Relaxed structures: P-4m2 Si3Ge(110) [diamond structure (100)] on I41/amd In2S3(001)

2 cells of Si3Ge(110) on 1 of In2S3(001), with [1-1-1] along [010]; the film is strained by −1.2% and −1.7% in the plane and +1.3% along its normal. The learned potential PET-MAD placed the film on the substrate, for up to three pairs of terminations. DFT then relaxed up to 6 Å on each side of the interface, with the rest of the substrate held and the rest of the film rigid, and the same atoms of each slab alone.

The interface (Ge18H8In24S36Si54), relaxed in r2SCAN+rVV10:
140
Lattice="7.6427 0 0 0 7.6427 0 0 0 64" pbc="T T F"
S 2.119 3.824 7.381
S 5.523 3.818 7.384
S 5.576 0 7.821
S 2.061 7.64 7.82
In 3.817 1.911 7.946
In 3.82 5.731 7.943
In -0.001 3.821 8.713
In 1.831 0 10.358
In 5.814 0.002 10.358
S 0.002 1.899 10.364
S 7.642 5.744 10.363
S 3.823 1.803 10.47
S 3.821 5.841 10.47
In 3.821 3.821 11.849
S 1.841 0 12.918
S 5.802 0 12.918
In 0 1.763 13.05
In 0 5.88 13.05
S 1.741 3.821 13.193
S 5.902 3.821 13.193
S 0 2.08 15.671
S 0 5.562 15.671
In 2.058 3.821 15.814
In 5.584 3.821 15.814
S 3.821 1.98 15.947
S 3.821 5.662 15.947
In 0 0 17.015
S 1.961 0 18.523
S 5.682 0 18.523
In 3.821 1.911 18.493
S 1.961 3.821 18.464
S 5.682 3.821 18.464
In 3.821 5.732 18.493
In 0 3.821 19.971
S 3.821 1.841 21.04
S 3.821 5.802 21.04
In 2.058 0 21.172
In 5.584 0 21.172
S 0 1.741 21.315
S 0 5.902 21.315
S 1.741 0 23.793
S 5.902 0 23.793
In 0 2.058 23.936
In 0 5.584 23.936
S 1.841 3.821 24.069
S 5.802 3.821 24.069
In 3.821 0.003 25.228
S 0.051 2.051 26.622
In 5.579 3.714 26.562
In 2.034 3.924 26.565
S 7.582 5.571 26.637
S 3.734 1.957 26.829
S 3.894 5.692 26.816
In 7.642 7.636 27.964
S 5.572 0.218 29.341
S 5.951 3.58 29.301
S 2.061 4.069 29.334
S 2.086 7.444 29.318
Si 5.774 1.949 30.705
In 1.885 1.972 30.709
In 5.632 5.644 30.695
Si 1.904 5.729 30.707
Ge 0.055 5.742 32.137
Ge 3.934 1.921 32.156
Si 7.531 1.903 32.196
Si 3.664 5.752 32.206
Si 7.613 0.002 33.548
Si 0.015 3.822 33.534
Si 3.781 3.837 33.547
Si 3.852 0.009 33.553
Ge 1.908 0.04 34.93
Si 1.896 3.801 34.946
Ge 5.723 3.866 34.926
Si 5.732 7.625 34.955
Si 1.874 1.934 36.349
Si 5.749 1.914 36.31
Si 1.928 5.729 36.31
Si 5.699 5.754 36.351
Ge 3.812 1.922 37.712
Si 7.635 1.922 37.732
Si 3.814 5.744 37.732
Ge 7.633 5.743 37.712
Si 7.599 0.028 39.106
Si 0.028 3.815 39.108
Si 3.778 3.849 39.106
Si 3.849 7.636 39.108
Ge 1.901 0.011 40.484
Si 5.724 0.012 40.504
Si 1.903 3.833 40.504
Ge 5.723 3.832 40.484
Si 1.867 1.938 41.878
Si 5.76 1.905 41.879
Si 1.938 5.726 41.879
Si 5.689 5.759 41.878
Ge 3.812 1.922 43.255
Si 7.635 1.922 43.276
Si 3.814 5.744 43.276
Ge 7.633 5.743 43.255
Si 7.599 0.028 44.65
Si 3.778 3.849 44.65
Si 0.028 3.815 44.651
Si 3.849 7.636 44.651
Ge 1.901 0.011 46.027
Si 5.724 0.012 46.048
Si 1.903 3.833 46.048
Ge 5.723 3.832 46.027
Si 1.867 1.938 47.422
Si 5.76 1.905 47.423
Si 1.938 5.726 47.423
Si 5.689 5.759 47.422
Ge 3.812 1.922 48.799
Si 7.635 1.922 48.819
Si 3.814 5.744 48.819
Ge 7.633 5.743 48.799
Si 7.619 0.034 50.199
Si 0.014 3.812 50.19
Si 3.798 3.855 50.199
Si 3.836 7.633 50.19
Ge 1.915 0.014 51.589
Si 5.72 0.014 51.57
Si 1.898 3.836 51.57
Ge 5.736 3.835 51.589
Si 5.736 1.891 52.966
Si 1.906 1.958 52.965
Si 1.914 5.712 52.966
Si 5.727 5.78 52.965
Si 0.001 1.875 54.3
Si 3.822 5.696 54.3
Ge 3.821 2.019 54.352
Ge 0 5.841 54.352
H 7.607 3.045 55.207
H 3.785 6.866 55.207
H 3.788 0.854 55.331
H 7.609 4.676 55.331
Si 0.039 0.078 55.733
Si 3.86 3.899 55.733
H 1.261 0.073 56.582
H 6.487 0.075 56.62
H 2.665 3.897 56.62
H 5.082 3.895 56.582

The strained slab of P-4m2 Si3Ge(110) [diamond structure (100)] alone (Ge18H8Si54), relaxed in r2SCAN+rVV10:
80
Lattice="7.6427 0 0 0 7.6427 0 0 0 40.32" pbc="T T F"
Si 2.026 6.791 7.313
Si 5.844 0.831 7.35
Ge 4.276 1.894 8.752
Ge 0.488 5.747 8.764
Si 7.16 1.918 8.88
Si 3.314 5.726 8.887
Si 0.016 3.833 10.143
Si 3.779 3.795 10.14
Si 7.609 0.004 10.156
Si 3.846 7.625 10.155
Ge 5.716 3.93 11.543
Ge 1.906 0.031 11.554
Si 1.897 3.721 11.561
Si 5.726 7.62 11.572
Si 5.745 1.927 12.908
Si 1.924 5.695 12.908
Si 1.868 1.898 13.003
Si 5.69 5.782 13.004
Ge 3.806 1.912 14.338
Ge 7.628 5.734 14.338
Si 7.629 1.913 14.358
Si 3.808 5.734 14.358
Si 7.593 0.018 15.732
Si 0.022 3.806 15.734
Si 3.772 3.839 15.732
Si 3.844 7.627 15.734
Ge 1.896 0.002 17.11
Si 5.719 0.002 17.13
Si 1.897 3.824 17.13
Ge 5.717 3.823 17.11
Si 1.861 1.929 18.504
Si 5.754 1.895 18.505
Si 1.933 5.716 18.505
Si 5.683 5.75 18.504
Ge 3.806 1.912 19.882
Si 7.629 1.913 19.902
Si 3.808 5.734 19.902
Ge 7.628 5.734 19.882
Si 7.593 0.018 21.276
Si 0.022 3.806 21.277
Si 3.772 3.839 21.276
Si 3.844 7.627 21.277
Ge 1.896 0.002 22.653
Si 5.719 0.002 22.674
Si 1.897 3.824 22.674
Ge 5.717 3.823 22.653
Si 1.861 1.929 24.048
Si 5.754 1.895 24.049
Si 1.933 5.716 24.049
Si 5.683 5.75 24.048
Ge 3.806 1.912 25.425
Si 7.629 1.913 25.446
Si 3.808 5.734 25.446
Ge 7.628 5.734 25.425
Si 7.614 0.024 26.825
Si 0.009 3.802 26.816
Si 3.792 3.845 26.825
Si 3.83 7.624 26.816
Ge 1.909 0.004 28.215
Si 5.714 0.005 28.196
Si 1.893 3.826 28.196
Ge 5.73 3.825 28.215
Si 1.9 1.949 29.591
Si 5.73 1.881 29.592
Si 1.909 5.703 29.592
Si 5.721 5.77 29.591
Si 7.638 1.865 30.926
Si 3.817 5.687 30.926
Ge 3.815 2.01 30.978
Ge 7.637 5.831 30.978
H 7.601 3.035 31.833
H 3.78 6.857 31.833
H 3.782 0.845 31.957
H 7.604 4.666 31.957
Si 0.034 0.068 32.359
Si 3.855 3.89 32.359
H 1.255 0.064 33.208
H 6.481 0.066 33.246
H 2.66 3.887 33.246
H 5.077 3.885 33.208
